KSePTe (Cc)

KSePTe was built from KSeAsS (Cc; itself a constructed crystal) by replacing As by P, then replacing S by Te.

Our DFT code relaxed the cell in PBEsol, with our DFT code's soft PAW datasets, plane waves to 420 eV, Gaussian smearing of 0.02 eV. That geometry also served for the hybrid HSE06 (VASP). A copy was also relaxed with r2SCAN (our DFT code).

Computing times, on virtual CPUs of a shared AMD EPYC server
Method | k-points | One run
PBEsol (our DFT code) | 5×5×5 | 71 s on 1 CPU
r2SCAN (our DFT code) | 5×5×5 | 54 s on 1 CPU
TASK (VASP) | 5×5×5 | not given
M06 (VASP) | 3×3×3 | not given
HSE06 (VASP) | 3×3×3 | not given
One run is the wall time to compute the 8-atom cell from scratch, at fixed geometry with those k-points, plus any analysis of its bands, orbitals and charges, which differs between methods.

The cell's proportions changed by 37% as it relaxed. Spin-orbit coupling is left out of the properties listed below, though the crystal holds Te. The formation energy's elemental references include orthorhombic P.

The crystal is monoclinic (Cc). Its primitive cell in POSCAR format:
KSePTe
1.0
9.1421 -3.5391 -1.4047
9.1421 3.5391 -1.4047
-4.2253 0 5.0665
Te K P Se
2 2 2 2
Direct
0.7192 0.3117 0.3882
0.3117 0.7192 0.8882
0.7881 0.2015 0.8464
0.2015 0.7881 0.3464
0.8761 0.546 0.7497
0.546 0.8761 0.2497
0.8816 0.6419 0.5198
0.6419 0.8816 0.0198

At 0 K, PBEsol finds a vibration that is very soft or unstable.

Band gap (eV): PBEsol gives 1.09, HSE06 gives 1.83, r2SCAN gives 1.39
Formation energy (eV/atom): PBEsol gives −0.365, r2SCAN gives −0.494
Volume per atom (Å³): PBEsol gives 35.73, r2SCAN gives 37.32
Bulk modulus (GPa): PBEsol gives 11
Harmonic-mean hole mass (m_e): PBEsol gives 1.02, r2SCAN gives 1.33

In PBEsol the gap is indirect; the conduction edge is mainly P p and Se p. M06 typically makes a semiconductor's gap 0.5 eV too wide. The hybrid M06 in the program VASP disagrees on the band gap, giving 2.45 eV. The machine-learned potential PET-OMat-S has no result, as it relaxes the crystal to another structure.